Relaxed structures: Pd2Si on CdS(000-1)

The contact is strained to fit the semiconductor's face, in one or more orientations, and the learned potential PET-MAD chose the terminations. DFT then relaxed each cell, with the semiconductor's middle held.

A periodic cell with two interfaces (Cd21Pd32S21Si14), relaxed in r2SCAN:
88
Lattice="6.2555 3.6116 0 -6.2555 3.6116 0 -0.6056 0.134 38.3637" pbc="T T T"
Cd -2.085 1.204 1.277
Cd -4.17 4.816 1.277
Cd 0 4.816 1.277
S -6.256 3.612 2.111
S -2.085 3.612 2.111
S 2.085 3.612 2.111
Cd -6.256 3.612 4.666
Cd -2.085 3.612 4.666
Cd 2.085 3.612 4.666
S -2.085 1.204 5.5
S -4.17 4.816 5.5
S 0 4.816 5.5
Cd -2.124 1.306 8.049
Cd -4.059 4.794 8.043
Cd -0.138 4.725 8.075
S -6.254 3.599 8.551
S 2.057 3.647 8.736
S -2.11 3.595 9.165
Pd -0.436 0.624 10.752
Pd 2.597 2.583 10.769
Pd -2.314 3.836 11.702
Pd 0.822 5.621 11.929
Si -4.664 4.345 12.04
Si -1.557 6.138 12.041
Pd 0.292 2.903 12.411
Pd 3.465 4.727 12.419
Pd -0.341 0.464 13.543
Pd 2.789 2.25 13.531
Si -1.57 2.581 13.825
Si 1.567 4.352 13.853
Pd -3.958 3.19 14.167
Pd -0.889 4.974 14.173
Pd 0.749 2.22 15.503
Pd 3.863 4.022 15.496
Si -3.044 5.214 15.791
Si 0.065 7.016 15.785
Pd -1.898 3.173 16.139
Pd 1.222 4.987 16.136
Si 0.054 3.388 17.635
Pd -4.298 3.698 17.629
Si 3.19 5.177 17.635
Pd -1.171 5.508 17.642
Pd -0.691 1.062 17.68
Pd 2.436 2.869 17.688
Pd -1.922 3.176 19.137
Pd 1.231 5.003 19.139
Si -3.109 5.175 19.538
Si 0.111 7.043 19.541
Pd 0.683 2.293 19.858
Pd 3.86 4.018 19.877
Pd -3.966 3.151 21.135
Pd -0.901 5.039 21.075
Si -1.525 2.583 21.424
Si 1.535 4.327 21.42
Pd -0.273 0.471 21.805
Pd 2.723 2.21 21.795
Pd 3.464 4.703 22.817
Pd 0.283 2.914 22.957
Si -1.567 6.116 23.213
Si -4.703 4.367 23.44
Pd 0.84 5.607 23.427
Pd -2.326 3.822 23.477
Pd -0.576 0.556 24.629
Pd 2.686 2.635 24.592
Cd -3.009 1.661 25.539
Cd -0.706 4.842 25.757
Cd 1.39 1.152 26.566
S 1.433 3.735 26.786
S 5.452 3.621 27.021
S -2.65 3.68 27.04
Cd 1.508 3.761 29.361
Cd -2.64 3.718 29.576
Cd 5.654 3.74 29.563
S 1.504 1.361 30.285
S -0.549 4.931 30.319
S 3.551 4.92 30.332
Cd 1.48 1.338 32.863
Cd -0.606 4.949 32.863
Cd 3.565 4.949 32.863
S -2.691 3.746 33.698
S 1.48 3.746 33.698
S 5.65 3.746 33.698
Cd -2.691 3.746 36.252
Cd 1.48 3.746 36.252
Cd 5.65 3.746 36.252
S 1.48 1.338 37.086
S -0.606 4.949 37.086
S 3.565 4.949 37.086
